Relaxed structures from a DFT study of O at the Σ17 (410)[001] symmetric tilt grain boundary in fcc Cu

They can include metastable forms and reference structures, such as a clean host or a free molecule. Learned potentials proposed many of the starting structures, and made any amorphous part.

A slab (Cu162O), relaxed in r2SCAN with the first 27 atoms held:
163
Lattice="5.3635 -7.3714 0 5.3635 7.3714 0 0 0 35.94" pbc="T T F"
Cu 3.577 -2.036 16.774
Cu 7.152 -2.036 16.774
Cu 5.364 5.335 16.774
Cu 1.789 -0.191 17.088
Cu 5.364 -0.191 17.088
Cu 8.94 -0.191 17.088
Cu 5.364 -5.777 17.466
Cu 3.577 1.594 17.466
Cu 7.152 1.594 17.466
Cu 3.577 -4.198 18.611
Cu 7.152 -4.198 18.611
Cu 1.789 -2.352 18.621
Cu 5.364 -2.352 18.621
Cu 8.94 -2.352 18.621
Cu 3.577 -0.542 18.62
Cu 7.152 -0.542 18.62
Cu 5.364 3.173 18.611
Cu 5.364 6.829 18.62
Cu 5.364 -5.769 19.77
Cu 3.577 1.602 19.77
Cu 7.152 1.602 19.77
Cu 1.789 -0.186 20.148
Cu 5.364 -0.186 20.148
Cu 8.94 -0.186 20.148
Cu 3.577 -2.028 20.471
Cu 7.152 -2.028 20.471
Cu 5.364 5.343 20.471
O 3.589 -3.081 6.414
Cu 5.398 -6.67 6.48
Cu 7.14 0.702 6.479
Cu 3.588 0.78 6.466
Cu 8.952 2.37 6.768
Cu 1.798 2.408 6.866
Cu 5.377 2.41 6.865
Cu 5.396 -3.234 7.184
Cu 7.144 4.139 7.186
Cu 3.586 4.131 7.254
Cu 3.588 -1.478 7.567
Cu 7.17 -1.515 7.636
Cu 5.368 5.855 7.635
Cu 1.808 0.196 8.044
Cu 5.367 0.198 8.045
Cu 8.95 0.209 8.018
Cu 5.365 -5.392 8.527
Cu 3.588 1.985 8.54
Cu 7.173 1.98 8.526
Cu 7.141 -3.635 8.924
Cu 5.395 3.736 8.924
Cu 3.587 -3.675 9.016
Cu 1.809 -1.929 9.359
Cu 5.365 -1.928 9.359
Cu 8.951 -1.911 9.37
Cu 3.586 -0.209 9.78
Cu 7.157 -0.195 9.807
Cu 5.38 7.176 9.807
Cu 1.797 1.539 10.248
Cu 5.374 1.538 10.248
Cu 8.95 1.52 10.252
Cu 5.386 -4.104 10.684
Cu 3.585 3.278 10.662
Cu 7.151 3.267 10.683
Cu 3.586 -2.363 11.118
Cu 7.159 -2.369 11.11
Cu 5.375 5.002 11.11
Cu 1.798 -0.636 11.54
Cu 5.371 -0.636 11.541
Cu 8.949 -0.637 11.545
Cu 5.373 -6.271 11.991
Cu 3.583 1.099 11.976
Cu 7.157 1.1 11.992
Cu 3.584 -4.54 12.422
Cu 7.162 -4.538 12.421
Cu 5.367 2.834 12.421
Cu 5.37 -2.812 12.845
Cu 3.581 4.558 12.838
Cu 7.158 4.558 12.844
Cu 3.581 -1.08 13.276
Cu 7.157 -1.081 13.273
Cu 5.369 6.29 13.273
Cu 1.794 0.661 13.715
Cu 5.365 0.662 13.716
Cu 8.943 0.662 13.716
Cu 5.368 -4.961 14.171
Cu 3.58 2.411 14.166
Cu 7.155 2.411 14.171
Cu 3.578 -3.241 14.592
Cu 7.155 -3.24 14.592
Cu 5.366 4.131 14.592
Cu 1.79 -1.539 15.008
Cu 5.366 -1.539 15.008
Cu 8.943 -1.54 15.006
Cu 5.367 -7.165 15.417
Cu 3.577 0.207 15.416
Cu 7.153 0.206 15.416
Cu 1.791 2.017 15.877
Cu 5.365 2.017 15.877
Cu 8.941 2.018 15.879
Cu 5.366 -3.65 16.42
Cu 3.578 3.722 16.418
Cu 7.151 3.722 16.421
Cu 5.365 -3.642 20.82
Cu 3.577 3.73 20.821
Cu 7.152 3.729 20.82
Cu 1.789 2.025 21.355
Cu 5.365 2.025 21.355
Cu 8.941 2.025 21.355
Cu 5.365 -7.158 21.819
Cu 3.577 0.213 21.819
Cu 7.153 0.213 21.819
Cu 1.789 -1.532 22.236
Cu 5.365 -1.532 22.236
Cu 8.94 -1.532 22.236
Cu 3.577 -3.233 22.647
Cu 7.153 -3.234 22.648
Cu 5.365 4.138 22.648
Cu 5.366 -4.95 23.063
Cu 3.578 2.421 23.064
Cu 7.153 2.421 23.064
Cu 1.791 0.673 23.514
Cu 5.367 0.673 23.514
Cu 8.942 0.674 23.514
Cu 3.58 -1.072 23.967
Cu 7.155 -1.072 23.967
Cu 5.367 6.299 23.967
Cu 5.369 -2.804 24.403
Cu 3.581 4.567 24.403
Cu 7.157 4.568 24.403
Cu 3.582 -4.525 24.816
Cu 7.158 -4.525 24.816
Cu 5.37 2.846 24.816
Cu 5.37 -6.253 25.243
Cu 3.582 1.119 25.243
Cu 7.158 1.119 25.243
Cu 1.794 -0.624 25.692
Cu 5.37 -0.624 25.692
Cu 8.946 -0.624 25.692
Cu 3.583 -2.36 26.141
Cu 7.159 -2.36 26.141
Cu 5.37 5.011 26.141
Cu 5.371 -4.079 26.573
Cu 3.583 3.293 26.574
Cu 7.159 3.293 26.573
Cu 1.794 1.575 26.981
Cu 5.37 1.575 26.981
Cu 8.946 1.575 26.981
Cu 3.582 -0.177 27.398
Cu 7.158 -0.177 27.398
Cu 5.37 7.195 27.398
Cu 1.794 -1.97 27.903
Cu 5.37 -1.97 27.904
Cu 8.945 -1.969 27.904
Cu 3.583 -3.678 28.323
Cu 7.158 -3.678 28.323
Cu 5.371 3.693 28.323
Cu 5.37 -5.402 28.679
Cu 3.582 1.969 28.679
Cu 7.158 1.969 28.68
Cu 1.795 0.255 29.068
Cu 5.37 0.255 29.068
Cu 8.946 0.256 29.068
Cu 3.582 -1.431 29.456
Cu 7.157 -1.431 29.456
Cu 5.37 5.941 29.456

A slab (Cu161O), relaxed in r2SCAN with the first 27 atoms held:
162
Lattice="5.3635 -7.3714 0 5.3635 7.3714 0 0 0 35.94" pbc="T T F"
Cu 3.577 -2.036 16.774
Cu 7.152 -2.036 16.774
Cu 5.364 5.335 16.774
Cu 1.789 -0.191 17.088
Cu 5.364 -0.191 17.088
Cu 8.94 -0.191 17.088
Cu 5.364 -5.777 17.466
Cu 3.577 1.594 17.466
Cu 7.152 1.594 17.466
Cu 3.577 -4.198 18.611
Cu 7.152 -4.198 18.611
Cu 1.789 -2.352 18.621
Cu 5.364 -2.352 18.621
Cu 8.94 -2.352 18.621
Cu 3.577 -0.542 18.62
Cu 7.152 -0.542 18.62
Cu 5.364 3.173 18.611
Cu 5.364 6.829 18.62
Cu 5.364 -5.769 19.77
Cu 3.577 1.602 19.77
Cu 7.152 1.602 19.77
Cu 1.789 -0.186 20.148
Cu 5.364 -0.186 20.148
Cu 8.94 -0.186 20.148
Cu 3.577 -2.028 20.471
Cu 7.152 -2.028 20.471
Cu 5.364 5.343 20.471
Cu 5.373 -6.65 6.474
Cu 3.587 0.721 6.474
Cu 7.163 0.721 6.472
Cu 1.798 2.408 6.861
Cu 5.375 2.408 6.862
Cu 8.95 2.409 6.861
Cu 5.374 -3.244 7.255
Cu 3.586 4.128 7.256
Cu 7.162 4.128 7.257
Cu 3.587 -1.518 7.618
Cu 7.163 -1.518 7.617
Cu 5.374 5.854 7.618
Cu 1.798 0.188 8.033
Cu 5.375 0.188 8.032
Cu 8.949 0.188 8.033
Cu 5.374 -5.394 8.531
Cu 3.586 1.977 8.531
Cu 7.162 1.976 8.53
Cu 3.586 -3.641 8.947
Cu 7.162 -3.641 8.947
Cu 5.374 3.73 8.947
Cu 1.8 -1.916 9.366
Cu 5.375 -1.917 9.366
Cu 8.951 -1.917 9.367
Cu 3.586 -0.196 9.805
Cu 7.162 -0.196 9.806
Cu 5.374 7.176 9.805
Cu 1.798 1.533 10.245
Cu 5.374 1.533 10.245
Cu 8.95 1.533 10.245
Cu 5.374 -4.102 10.679
Cu 3.587 3.27 10.679
Cu 7.162 3.27 10.678
Cu 3.586 -2.369 11.11
Cu 7.162 -2.37 11.111
Cu 5.374 5.002 11.11
Cu 1.797 -0.636 11.543
Cu 5.372 -0.637 11.543
Cu 8.948 -0.636 11.543
Cu 5.371 -6.271 11.99
Cu 3.583 1.101 11.989
Cu 7.159 1.101 11.989
Cu 3.582 -4.54 12.421
Cu 7.158 -4.54 12.421
Cu 5.371 2.832 12.421
Cu 5.369 -2.812 12.842
Cu 3.582 4.559 12.842
Cu 7.157 4.559 12.843
Cu 3.58 -1.081 13.273
Cu 7.156 -1.081 13.273
Cu 5.369 6.291 13.274
Cu 1.792 0.662 13.715
Cu 5.367 0.662 13.714
Cu 8.943 0.662 13.715
Cu 5.367 -4.96 14.171
Cu 3.58 2.411 14.17
Cu 7.155 2.411 14.171
Cu 3.579 -3.24 14.591
Cu 7.154 -3.24 14.591
Cu 5.366 4.131 14.59
Cu 1.791 -1.538 15.009
Cu 5.366 -1.538 15.008
Cu 8.942 -1.538 15.008
Cu 5.366 -7.165 15.417
Cu 3.578 0.207 15.417
Cu 7.154 0.207 15.416
Cu 1.79 2.018 15.878
Cu 5.365 2.017 15.877
Cu 8.941 2.017 15.877
Cu 5.365 -3.649 16.419
Cu 3.577 3.722 16.419
Cu 7.153 3.723 16.419
Cu 5.365 -3.643 20.822
Cu 3.576 3.729 20.822
Cu 7.151 3.73 20.821
Cu 1.79 2.02 21.361
Cu 5.365 2.026 21.356
Cu 8.94 2.026 21.356
Cu 5.365 -7.159 21.818
Cu 3.577 0.212 21.818
Cu 7.152 0.214 21.819
Cu 1.79 -1.53 22.237
Cu 5.367 -1.531 22.235
Cu 8.94 -1.531 22.235
Cu 3.579 -3.232 22.647
Cu 7.154 -3.236 22.645
Cu 5.364 4.139 22.647
Cu 5.366 -4.954 23.065
Cu 3.58 2.416 23.065
Cu 7.155 2.424 23.064
Cu 1.79 0.667 23.523
Cu 5.37 0.675 23.513
Cu 8.94 0.676 23.512
Cu 3.583 -1.066 23.969
Cu 7.157 -1.073 23.965
Cu 5.366 6.305 23.97
Cu 5.374 -2.806 24.396
Cu 3.578 4.566 24.398
Cu 7.157 4.572 24.399
Cu 3.584 -4.524 24.82
Cu 7.16 -4.53 24.812
Cu 5.369 2.847 24.82
Cu 7.158 1.124 25.245
Cu 5.362 -6.256 25.251
Cu 3.59 1.114 25.251
Cu 1.795 -0.627 25.716
Cu 5.381 -0.618 25.691
Cu 8.937 -0.617 25.69
Cu 7.16 -2.361 26.142
Cu 3.59 -2.347 26.12
Cu 5.365 5.025 26.12
Cu 5.371 -4.083 26.568
Cu 3.585 3.289 26.568
Cu 7.159 3.302 26.574
Cu 1.795 1.546 26.966
Cu 5.39 1.568 26.996
Cu 8.927 1.569 26.995
Cu 3.63 -0.176 27.428
Cu 7.16 -0.214 27.404
Cu 5.324 7.195 27.427
Cu 1.797 -1.977 27.891
Cu 5.409 -1.954 27.884
Cu 8.909 -1.955 27.887
Cu 7.158 -3.711 28.262
Cu 3.627 -3.635 28.285
Cu 5.33 3.736 28.288
Cu 5.37 -5.418 28.666
Cu 3.584 1.956 28.666
Cu 7.161 2.129 28.72
Cu 1.795 0.252 29.058
Cu 5.415 0.226 29.153
Cu 8.904 0.224 29.154
Cu 3.577 -1.428 29.442
Cu 5.379 5.942 29.441
O 7.16 0.575 29.781

A slab (Cu161O), relaxed in r2SCAN with the first 27 atoms held:
162
Lattice="5.3635 -7.3714 0 5.3635 7.3714 0 0 0 35.94" pbc="T T F"
Cu 3.577 -2.036 16.774
Cu 7.152 -2.036 16.774
Cu 5.364 5.335 16.774
Cu 1.789 -0.191 17.088
Cu 5.364 -0.191 17.088
Cu 8.94 -0.191 17.088
Cu 5.364 -5.777 17.466
Cu 3.577 1.594 17.466
Cu 7.152 1.594 17.466
Cu 3.577 -4.198 18.611
Cu 7.152 -4.198 18.611
Cu 1.789 -2.352 18.621
Cu 5.364 -2.352 18.621
Cu 8.94 -2.352 18.621
Cu 3.577 -0.542 18.62
Cu 7.152 -0.542 18.62
Cu 5.364 3.173 18.611
Cu 5.364 6.829 18.62
Cu 5.364 -5.769 19.77
Cu 3.577 1.602 19.77
Cu 7.152 1.602 19.77
Cu 1.789 -0.186 20.148
Cu 5.364 -0.186 20.148
Cu 8.94 -0.186 20.148
Cu 3.577 -2.028 20.471
Cu 7.152 -2.028 20.471
Cu 5.364 5.343 20.471
Cu 5.366 -6.653 6.472
Cu 3.579 0.719 6.473
Cu 7.156 0.718 6.471
Cu 1.791 2.406 6.86
Cu 5.367 2.406 6.861
Cu 8.943 2.406 6.86
Cu 5.367 -3.246 7.254
Cu 3.579 4.125 7.255
Cu 7.155 4.126 7.255
Cu 3.579 -1.52 7.616
Cu 7.155 -1.52 7.616
Cu 5.367 5.852 7.617
Cu 1.791 0.186 8.031
Cu 5.367 0.186 8.031
Cu 8.942 0.187 8.031
Cu 5.367 -5.397 8.529
Cu 3.579 1.975 8.53
Cu 7.155 1.974 8.529
Cu 3.58 -3.643 8.946
Cu 7.155 -3.643 8.946
Cu 5.368 3.728 8.946
Cu 1.793 -1.918 9.365
Cu 5.368 -1.918 9.365
Cu 8.945 -1.919 9.365
Cu 3.58 -0.198 9.803
Cu 7.156 -0.198 9.804
Cu 5.368 7.174 9.804
Cu 1.792 1.532 10.243
Cu 5.368 1.532 10.243
Cu 8.944 1.532 10.243
Cu 5.368 -4.103 10.677
Cu 3.581 3.269 10.677
Cu 7.157 3.268 10.677
Cu 3.581 -2.371 11.108
Cu 7.156 -2.371 11.108
Cu 5.369 5.001 11.109
Cu 1.792 -0.638 11.541
Cu 5.367 -0.638 11.541
Cu 8.943 -0.638 11.541
Cu 5.366 -6.272 11.988
Cu 3.578 1.1 11.988
Cu 7.154 1.1 11.988
Cu 3.578 -4.541 12.419
Cu 7.154 -4.541 12.419
Cu 5.366 2.831 12.419
Cu 5.365 -2.813 12.841
Cu 3.577 4.558 12.841
Cu 7.153 4.558 12.841
Cu 3.576 -1.082 13.273
Cu 7.152 -1.081 13.271
Cu 5.365 6.289 13.273
Cu 1.788 0.661 13.714
Cu 5.364 0.661 13.713
Cu 8.94 0.661 13.713
Cu 5.365 -4.961 14.171
Cu 3.577 2.411 14.169
Cu 7.153 2.411 14.169
Cu 3.577 -3.241 14.59
Cu 7.151 -3.241 14.589
Cu 5.363 4.13 14.589
Cu 1.789 -1.538 15.008
Cu 5.365 -1.539 15.007
Cu 8.939 -1.538 15.007
Cu 5.364 -7.165 15.416
Cu 3.576 0.207 15.416
Cu 7.152 0.207 15.416
Cu 1.789 2.017 15.877
Cu 5.364 2.016 15.876
Cu 8.94 2.016 15.875
Cu 5.364 -3.649 16.42
Cu 3.577 3.722 16.418
Cu 7.152 3.722 16.416
Cu 5.364 -3.641 20.821
Cu 3.577 3.731 20.82
Cu 7.15 3.732 20.818
Cu 1.79 2.027 21.356
Cu 5.364 2.029 21.358
Cu 8.939 2.029 21.354
Cu 5.363 -7.154 21.821
Cu 3.579 0.215 21.823
Cu 7.15 0.216 21.822
Cu 1.788 -1.526 22.237
Cu 5.365 -1.525 22.234
Cu 8.94 -1.527 22.237
Cu 3.576 -3.226 22.647
Cu 7.154 -3.227 22.643
Cu 5.361 4.145 22.653
Cu 5.364 -4.943 23.061
Cu 3.581 2.427 23.067
Cu 7.148 2.434 23.063
Cu 1.791 0.68 23.516
Cu 5.368 0.681 23.524
Cu 8.937 0.683 23.511
Cu 3.581 -1.064 23.976
Cu 7.154 -1.066 23.973
Cu 5.363 6.309 23.97
Cu 5.371 -2.787 24.394
Cu 3.576 4.577 24.41
Cu 7.155 4.583 24.404
Cu 3.569 -4.515 24.81
Cu 7.165 -4.515 24.806
Cu 5.367 2.867 24.833
Cu 5.362 -6.252 25.237
Cu 3.584 1.129 25.244
Cu 7.154 1.131 25.24
Cu 1.795 -0.614 25.694
Cu 5.379 -0.624 25.716
Cu 8.929 -0.611 25.693
Cu 3.593 -2.356 26.148
Cu 5.365 5.035 26.141
Cu 7.152 -2.355 26.161
Cu 5.365 -4.092 26.5
Cu 3.564 3.309 26.598
Cu 7.171 3.32 26.586
Cu 1.785 1.577 26.965
Cu 5.378 1.595 26.969
Cu 8.936 1.587 26.976
Cu 3.596 -0.172 27.394
Cu 7.149 -0.195 27.444
Cu 5.355 7.227 27.404
Cu 1.796 -1.959 27.895
Cu 5.407 -1.904 27.943
Cu 8.916 -1.941 27.897
Cu 7.174 -3.678 28.343
Cu 5.354 3.72 28.324
Cu 3.57 -3.644 28.363
Cu 5.364 -5.418 28.744
Cu 3.577 1.978 28.668
Cu 7.154 1.989 28.654
Cu 8.927 0.264 29.038
Cu 1.787 0.273 29.05
Cu 5.362 0.339 29.054
O 5.39 -3.511 29.161
Cu 5.376 5.96 29.433
Cu 3.538 -1.33 29.482
